Relaxed point defects in Y4Al4O11 (P1)

Each is one defect in a periodic cell, named by the atoms that it adds and removes. Nearby atoms may have rearranged, and its site needn't be the most stable one. Unless it was free, the lattice is the bulk crystal's, which may come from another functional.

Cu in place of one Al atom (Al15CuO44Y16, charge -2), loosely relaxed in r2SCAN:
76
Lattice="10.3658 -0.0082 0.0011 5.1541 -5.3199 -7.3733 -5.1737 5.3062 -7.3775" pbc="T T T"
Al 2.646 0.272 -12.905
Al 7.783 0.27 -12.901
O 1.112 -0.827 -12.575
O 6.303 -0.854 -12.532
O 4.746 -2.508 -11.057
O 9.959 -2.509 -11.065
O 3.059 0.164 -11.055
O 8.193 0.154 -11.053
Y 0.043 0.565 -11.091
Y 5.289 0.576 -11.082
Y 2.516 -2.102 -11.028
Y 7.736 -2.134 -11.023
O 1.097 -0.832 -9.545
O 6.272 -0.835 -9.545
Al 5.203 -2.392 -9.22
Al 10.401 -2.407 -9.215
Al 7.794 0.203 -9.196
Al 2.601 0.309 -9.223
Cu 0.778 2.309 -9.22
Al 5.229 2.928 -9.227
O 4.126 -3.921 -8.869
O 9.301 -3.937 -8.905
O 3.687 -1.283 -8.896
O 8.848 -1.342 -8.915
O -1.137 1.279 -8.89
O 4.145 1.377 -8.888
O 3.715 4.032 -8.857
O -1.63 4.091 -8.875
Y -0.014 5.137 -7.536
O 7.324 -4.861 -7.362
O 12.525 -4.9 -7.358
Y 2.656 -2.643 -7.352
O 5.661 -2.266 -7.387
O 10.821 -2.241 -7.374
Y 0.011 0.041 -7.409
Y 5.142 -0.002 -7.378
O 7.339 0.355 -7.367
Y -2.389 2.626 -7.44
O 5.691 3.022 -7.371
Y 5.19 5.283 -7.376
Y 7.892 -2.668 -7.339
O 2.239 0.354 -7.344
Y 2.715 2.645 -7.316
O 0.53 2.997 -7.263
O 4.136 -3.952 -5.886
O 9.363 -3.967 -5.887
O 3.733 -1.265 -5.876
O 8.897 -1.27 -5.856
O -1.023 1.364 -5.859
O -1.464 4.032 -5.866
O 4.162 1.374 -5.843
O 3.739 4.042 -5.84
Al 5.228 -2.39 -5.554
Al 10.411 -2.382 -5.515
Al 2.64 0.243 -5.502
Al 7.823 0.278 -5.526
Al 0.057 2.933 -5.498
Al 5.263 2.918 -5.524
O 6.772 -3.468 -5.21
O 1.13 -0.841 -5.201
O 6.315 -0.824 -5.21
O 6.755 1.818 -5.173
O 11.936 -3.463 -5.149
O 1.576 1.807 -5.142
O 4.804 -2.518 -3.789
O 9.904 -2.486 -3.688
Y 7.677 -2.049 -3.653
O 3.047 0.168 -3.676
O 8.269 0.202 -3.677
Y 0.115 0.534 -3.719
Y 5.286 0.509 -3.66
Y 2.694 -2.132 -3.534
O 1.044 -0.77 -2.153
O 6.358 -0.699 -2.163
Al 2.588 0.297 -1.831
Al 7.847 0.296 -1.824

Cu in place of one Al atom (Al15CuO44Y16), loosely relaxed in r2SCAN:
76
Lattice="10.3658 -0.0082 0.0011 5.1541 -5.3199 -7.3733 -5.1737 5.3062 -7.3775" pbc="T T T"
Al 2.654 0.295 -12.915
Al 7.789 0.268 -12.899
O 1.113 -0.831 -12.584
O 6.31 -0.843 -12.554
Y 2.631 -2.054 -11.156
O 4.814 -2.503 -11.069
O 3.045 0.174 -11.063
Y 0.046 0.558 -11.102
Y 5.285 0.567 -11.086
O 9.993 -2.606 -11.021
Y 7.701 -2.124 -11.039
O 8.193 0.161 -11.046
O 1.123 -1 -9.608
O 6.261 -0.832 -9.531
Al 5.181 -2.385 -9.219
Al 10.204 -2.315 -9.219
Al 7.773 0.24 -9.198
Al 2.605 0.258 -9.22
Cu 0.747 2.218 -9.169
Al 5.235 2.894 -9.213
O 4.019 -3.864 -8.885
O 9.275 -3.898 -8.929
O 3.67 -1.299 -8.915
O 8.785 -1.302 -8.897
O -1.12 1.284 -8.896
O 4.137 1.354 -8.887
O -1.612 4.118 -8.897
O 3.713 3.97 -8.827
O 10.868 -2.325 -7.474
O 7.323 -4.863 -7.351
O 12.563 -4.857 -7.367
O 5.607 -2.266 -7.372
Y -0.012 0.011 -7.375
Y 5.178 0.023 -7.398
O 2.234 0.291 -7.358
O 7.354 0.385 -7.357
Y -2.371 2.64 -7.445
Y 7.833 -2.65 -7.311
Y 2.727 2.6 -7.292
O 5.697 2.992 -7.35
O 0.537 3.061 -7.307
Y 5.201 5.262 -7.337
Y 2.726 -2.581 -7.233
O 9.364 -3.962 -5.891
O 8.925 -1.273 -5.89
O -1.007 1.38 -5.86
O 4.159 -3.944 -5.831
O 3.766 -1.238 -5.786
O 4.158 1.349 -5.832
O -1.478 4.022 -5.826
O 3.749 4.025 -5.811
Al 5.256 -2.387 -5.527
Al 10.406 -2.408 -5.528
Al 2.604 0.232 -5.525
Al 7.843 0.286 -5.506
Al 0.082 2.945 -5.532
Al 5.274 2.892 -5.504
O 1.108 -0.858 -5.276
O 6.778 -3.467 -5.211
O 11.946 -3.458 -5.154
O 6.366 -0.842 -5.217
O 1.582 1.814 -5.205
O 6.762 1.799 -5.119
Y 5.104 0.368 -3.782
O 9.915 -2.498 -3.686
O 4.875 -2.445 -3.742
O 2.908 0.173 -3.675
O 8.337 0.178 -3.652
Y 0.161 0.519 -3.736
Y 7.687 -2.081 -3.647
Y 2.709 -2.163 -3.514
O 6.349 -0.336 -2.18
O 1.018 -0.786 -2.109
Al 7.984 0.169 -1.774
Al 2.56 0.297 -1.809
Y 5.17 -0.097 -0.161

Cu in place of one Al atom (Al15CuO44Y16, charge -4), loosely relaxed in r2SCAN:
76
Lattice="10.3658 -0.0082 0.0011 5.1541 -5.3199 -7.3733 -5.1737 5.3062 -7.3775" pbc="T T T"
Al 2.642 0.218 -12.874
Al 7.787 0.285 -12.885
O 1.056 -0.796 -12.64
O 6.299 -0.842 -12.519
O 9.811 -2.397 -11.128
Y 0.079 0.524 -11.097
Y 5.242 0.547 -11.07
O 4.83 -2.517 -11.041
Y 7.663 -2.123 -11.036
O 3.033 0.096 -11.041
O 8.22 0.171 -11.046
Y 2.497 -2.326 -10.795
O 1.107 -0.885 -9.504
O 6.295 -0.817 -9.534
Al 10.376 -2.469 -9.273
Al 5.265 -2.405 -9.177
Al 7.811 0.203 -9.193
Al 2.62 0.262 -9.223
Cu 0.758 2.239 -9.186
Al 5.212 2.926 -9.239
O 4.412 -4.017 -8.877
O 9.238 -3.945 -8.895
O 8.852 -1.336 -8.887
O -1.128 1.281 -8.863
O 4.138 1.366 -8.892
O 3.711 4.035 -8.88
O -1.618 4.086 -8.884
O 3.772 -1.265 -8.844
Y 0.006 5.16 -7.555
O 7.313 -4.882 -7.354
O 10.77 -2.289 -7.36
Y 5.151 0.004 -7.364
Y 10.358 -0.029 -7.401
O 7.347 0.374 -7.365
Y -2.404 2.643 -7.418
O 5.674 2.993 -7.39
O 12.543 -4.881 -7.311
Y 7.927 -2.699 -7.314
Y 2.625 -2.618 -7.338
O 5.725 -2.229 -7.343
O 2.23 0.314 -7.349
Y 2.728 2.644 -7.345
O 0.558 3.034 -7.268
Y 5.177 5.248 -7.342
O 9.362 -3.986 -5.863
O 4.153 -3.933 -5.86
O -1.024 1.382 -5.882
O 4.136 1.389 -5.864
O -1.436 4.047 -5.917
O 3.707 4.058 -5.891
O 3.782 -1.234 -5.844
O 8.9 -1.248 -5.834
Al 5.254 -2.382 -5.53
Al 10.396 -2.395 -5.489
Al 2.639 0.24 -5.508
Al 7.817 0.31 -5.521
Al 0.039 2.941 -5.503
Al 5.241 2.941 -5.523
O 6.799 -3.467 -5.178
O 1.125 -0.854 -5.21
O 6.346 -0.813 -5.17
O 1.567 1.796 -5.185
O 6.716 1.833 -5.208
O 11.911 -3.475 -5.102
O 4.841 -2.535 -3.761
O 9.869 -2.496 -3.682
O 2.994 0.18 -3.675
O 8.271 0.321 -3.676
Y 0.15 0.555 -3.67
Y 5.25 0.579 -3.68
Y 7.637 -1.966 -3.58
Y 2.722 -2.134 -3.543
O 1.08 -0.831 -2.168
O 6.382 -0.594 -2.152
Al 2.575 0.292 -1.822
Al 7.847 0.499 -1.798

Cu in place of one Al atom (Al15CuO44Y16, charge -3, atomic moments summing to 0.8 μB), relaxed in r2SCAN:
76
Lattice="10.3658 -0.0082 0.0011 5.1541 -5.3199 -7.3733 -5.1737 5.3062 -7.3775" pbc="T T T"
Al 2.648 0.236 -12.88
Al 7.786 0.284 -12.89
O 1.085 -0.816 -12.606
O 6.304 -0.844 -12.523
O 9.875 -2.447 -11.095
Y 0.07 0.538 -11.094
Y 5.26 0.558 -11.07
O 4.796 -2.514 -11.041
Y 7.697 -2.122 -11.027
O 3.045 0.117 -11.04
O 8.214 0.166 -11.046
Y 2.511 -2.243 -10.894
O 1.108 -0.872 -9.523
O 6.293 -0.826 -9.538
Al 5.239 -2.396 -9.189
Al 10.396 -2.444 -9.238
Al 7.811 0.201 -9.191
Al 2.613 0.28 -9.218
Cu 0.763 2.25 -9.185
Al 5.215 2.932 -9.232
O 4.241 -3.955 -8.859
O 9.271 -3.943 -8.897
O 3.752 -1.256 -8.854
O 8.857 -1.34 -8.892
O -1.128 1.284 -8.869
O 4.138 1.378 -8.885
O 3.703 4.043 -8.87
O -1.628 4.086 -8.876
Y -0.009 5.148 -7.539
O 7.319 -4.873 -7.351
O 10.801 -2.272 -7.364
O 5.701 -2.249 -7.358
Y -0.001 0 -7.401
Y 5.153 0.007 -7.368
O 7.35 0.364 -7.364
Y -2.403 2.635 -7.418
O 5.675 3.015 -7.38
Y 5.182 5.272 -7.357
O 12.53 -4.878 -7.336
Y 7.918 -2.686 -7.317
Y 2.653 -2.623 -7.345
O 2.232 0.331 -7.342
Y 2.728 2.641 -7.328
O 0.552 3.02 -7.261
O 9.366 -3.978 -5.867
O 4.147 -3.94 -5.87
O 3.762 -1.244 -5.853
O -1.018 1.373 -5.865
O 4.148 1.384 -5.852
O -1.443 4.038 -5.893
O 3.721 4.057 -5.868
O 8.903 -1.255 -5.84
Al 5.244 -2.385 -5.537
Al 10.406 -2.39 -5.496
Al 2.64 0.243 -5.501
Al 7.822 0.295 -5.522
Al 0.049 2.94 -5.498
Al 5.249 2.935 -5.522
O 6.789 -3.472 -5.187
O 1.125 -0.844 -5.203
O 6.338 -0.819 -5.186
O 1.572 1.803 -5.16
O 6.733 1.826 -5.203
O 11.925 -3.467 -5.118
O 4.832 -2.529 -3.772
O 9.882 -2.49 -3.681
O 3.013 0.175 -3.669
O 8.266 0.28 -3.669
Y 0.134 0.548 -3.692
Y 5.266 0.55 -3.678
Y 7.645 -2.01 -3.606
Y 2.719 -2.134 -3.534
O 1.054 -0.793 -2.152
O 6.364 -0.646 -2.158
Al 2.581 0.295 -1.821
Al 7.839 0.385 -1.809

Cu in place of one Al atom (Al15CuO44Y16, charge -1, atomic moments summing to 0.5 μB), loosely relaxed in r2SCAN:
76
Lattice="10.3658 -0.0082 0.0011 5.1541 -5.3199 -7.3733 -5.1737 5.3062 -7.3775" pbc="T T T"
Al 2.653 0.28 -12.909
Al 7.782 0.273 -12.903
O 1.112 -0.827 -12.585
O 6.305 -0.848 -12.545
O 4.767 -2.504 -11.058
Y 2.559 -2.08 -11.079
O 3.053 0.166 -11.058
O 8.196 0.16 -11.052
Y 0.046 0.568 -11.096
Y 5.289 0.577 -11.083
O 9.975 -2.535 -11.048
Y 7.71 -2.129 -11.028
O 1.103 -0.889 -9.569
O 6.262 -0.832 -9.542
Al 5.193 -2.39 -9.22
Al 10.306 -2.344 -9.218
Al 7.784 0.218 -9.199
Al 2.602 0.29 -9.22
Cu 0.759 2.252 -9.183
Al 5.232 2.913 -9.222
O 4.089 -3.906 -8.87
O 9.335 -3.93 -8.931
O 3.675 -1.297 -8.907
O 8.819 -1.329 -8.913
O -1.128 1.282 -8.892
O 4.143 1.364 -8.885
O -1.617 4.1 -8.882
O 3.722 4.007 -8.837
Y -0.013 5.147 -7.531
O 7.34 -4.864 -7.363
O 12.529 -4.866 -7.375
O 5.641 -2.266 -7.384
O 10.835 -2.267 -7.415
Y 0.004 0.035 -7.386
Y 5.16 0.008 -7.384
O 7.347 0.369 -7.364
Y -2.385 2.631 -7.442
O 5.694 3.008 -7.362
Y -5.155 5.287 -7.363
Y 7.866 -2.662 -7.326
Y 2.684 -2.607 -7.298
O 2.24 0.324 -7.346
Y 2.718 2.618 -7.305
O 0.531 3.01 -7.276
O 4.143 -3.951 -5.87
O 9.366 -3.966 -5.89
O 8.909 -1.267 -5.866
O -1.02 1.371 -5.852
O 3.745 -1.26 -5.846
O 4.161 1.363 -5.834
O -1.473 4.022 -5.844
O 3.74 4.038 -5.832
Al 5.237 -2.388 -5.547
Al 10.407 -2.391 -5.517
Al 2.629 0.234 -5.508
Al 7.827 0.28 -5.516
Al 0.065 2.935 -5.507
Al 5.266 2.909 -5.519
O 6.773 -3.47 -5.22
O 11.94 -3.457 -5.156
O 1.118 -0.845 -5.228
O 6.332 -0.829 -5.212
O 1.579 1.806 -5.167
O 6.755 1.811 -5.15
O 4.837 -2.493 -3.773
O 9.899 -2.487 -3.685
O 3.009 0.156 -3.678
O 8.288 0.203 -3.658
Y 0.137 0.533 -3.717
Y 5.215 0.457 -3.705
Y 7.656 -2.07 -3.643
Y 2.706 -2.155 -3.521
O 6.36 -0.596 -2.17
O 1.04 -0.779 -2.136
Al 7.92 0.215 -1.796
Al 2.586 0.296 -1.829

Cu in place of one Al atom (Al15CuO44Y16, charge +2), loosely relaxed in r2SCAN:
76
Lattice="10.3658 -0.0082 0.0011 5.1541 -5.3199 -7.3733 -5.1737 5.3062 -7.3775" pbc="T T T"
Al 7.758 0.272 -12.9
Al 2.747 0.167 -12.848
O 1.208 -0.907 -12.636
O 6.296 -0.841 -12.527
Y 0.089 0.378 -11.242
O 9.993 -2.398 -11.062
Y 7.766 -2.014 -11.072
O 4.858 -2.639 -10.993
Y 2.552 -2.273 -11.029
O 3.112 0.025 -10.965
O 8.182 0.287 -11.004
Y 5.315 0.653 -11.021
O 0.163 2.514 -10.75
O 6.254 -0.844 -9.559
O 1.137 -0.76 -9.504
Al 5.055 -2.312 -9.257
Al 5.187 3.042 -9.251
Al 10.395 -2.374 -9.228
Al 7.811 0.238 -9.152
Al 2.736 0.125 -9.149
Al -0.041 2.918 -9.052
O 9.19 -3.937 -8.999
O 3.91 -3.844 -8.894
O 8.852 -1.299 -8.91
O 4.034 1.447 -8.941
O -1.49 3.903 -8.946
O 3.668 4.09 -8.9
O -1.074 1.384 -8.791
O 3.753 -1.263 -8.683
O 6.074 -2.972 -8.003
Y 5.273 -5.102 -7.402
O 7.585 -5.112 -7.373
O 10.692 -2.32 -7.363
Y 10.344 -0.006 -7.354
O 7.326 0.425 -7.381
O 2.148 0.543 -7.442
O 0.579 2.991 -7.365
O 5.553 3.09 -7.393
Y -0.01 5.286 -7.355
O 12.474 -4.939 -7.328
Y 8.089 -2.778 -7.262
Y 2.594 -2.671 -7.29
Y 5.124 0.068 -7.256
Y -2.589 2.706 -7.319
Y 2.827 2.737 -7.283
Cu 5.477 -2.401 -6.087
O 3.581 -1.212 -5.885
O 9.451 -4.003 -5.756
O 4.042 -3.934 -5.775
O 8.829 -1.255 -5.76
O -1.047 1.367 -5.816
O 4.137 1.42 -5.797
O -1.366 3.963 -5.814
O 3.726 4.08 -5.708
Al 7.761 0.311 -5.565
Al 10.418 -2.35 -5.458
Al 2.577 0.291 -5.486
Al 0.099 2.882 -5.486
Al 5.244 2.974 -5.536
O 1.044 -0.768 -5.323
O 6.247 -0.717 -5.256
O 6.722 1.865 -5.256
O 6.929 -3.639 -5.243
O 11.924 -3.423 -5.162
O 1.6 1.832 -5.106
Y 3.081 -2.344 -3.917
Y 7.529 -2.046 -3.828
Y -0.099 0.342 -3.79
O 9.889 -2.338 -3.677
O 3.075 0.045 -3.66
O 8.045 0.287 -3.663
Y 5.294 0.613 -3.683
O 6.236 -0.828 -2.097
O 1.011 -0.517 -2.065
Al 2.725 0.055 -1.842
Al 7.757 0.242 -1.779

Cu in place of one Al atom (Al15CuO44Y16, charge +1, atomic moments summing to 0.4 μB), loosely relaxed in r2SCAN:
76
Lattice="10.3658 -0.0082 0.0011 5.1541 -5.3199 -7.3733 -5.1737 5.3062 -7.3775" pbc="T T T"
Al 7.779 0.276 -12.899
Al 2.72 0.164 -12.833
O 1.146 -0.859 -12.572
O 6.29 -0.837 -12.527
O 9.999 -2.482 -11.057
Y 7.811 -2.047 -11.124
Y 0.146 0.573 -11.141
O 4.841 -2.632 -10.997
Y 2.505 -2.215 -10.994
O 3.141 0.009 -10.988
O 8.201 0.258 -11
Y 5.287 0.621 -11.037
O 6.285 -0.835 -9.579
O 1.137 -0.848 -9.494
Al 5.054 -2.283 -9.266
Al 10.404 -2.422 -9.218
Al 7.877 0.139 -9.158
Al 2.65 0.304 -9.203
Al 5.129 3.089 -9.203
Al 0.076 2.85 -9.13
O 9.209 -3.964 -8.933
O 3.927 -3.827 -8.904
O 8.864 -1.359 -8.901
O -1.06 1.335 -8.855
O 4.224 1.431 -8.898
O -1.463 3.889 -8.92
O 3.676 4.13 -8.865
O 3.737 -1.217 -8.72
O 6.09 -2.952 -8.018
Y 5.244 -5.113 -7.379
Y 0.035 0.004 -7.381
O 7.33 0.442 -7.432
O 2.205 0.489 -7.371
Y 2.723 2.704 -7.36
O 5.654 3.114 -7.408
Y -0.008 5.258 -7.352
O 7.548 -5.095 -7.35
O 12.463 -4.91 -7.326
Y 2.619 -2.637 -7.294
O 10.725 -2.307 -7.343
Y -2.49 2.687 -7.295
O 0.495 2.998 -7.321
Y 8.092 -2.774 -7.235
Y 5.097 0.053 -7.248
Cu 5.48 -2.402 -6.088
O 3.582 -1.19 -5.852
O 4.048 -3.953 -5.833
O 9.436 -4.003 -5.756
O 8.872 -1.249 -5.775
O -1.031 1.345 -5.835
O 4.134 1.439 -5.812
O -1.405 3.96 -5.785
O 3.691 4.041 -5.757
Al 7.778 0.298 -5.57
Al 10.416 -2.353 -5.451
Al 2.585 0.323 -5.49
Al 0.076 2.898 -5.469
Al 5.245 2.982 -5.543
O 1.069 -0.78 -5.268
O 6.283 -0.706 -5.29
O 6.748 1.876 -5.258
O 6.928 -3.627 -5.18
O 11.914 -3.436 -5.145
O 1.569 1.835 -5.119
Y 2.957 -2.203 -3.911
Y -0.104 0.365 -3.784
Y 7.506 -2.06 -3.729
O 8.062 0.262 -3.661
Y 5.291 0.549 -3.708
O 9.938 -2.367 -3.634
O 3.036 0.152 -3.63
O 5.045 -2.53 -3.55
O 6.258 -0.804 -2.066
O 1.044 -0.591 -2.093
Al 2.741 0.048 -1.801
Al 7.746 0.292 -1.778
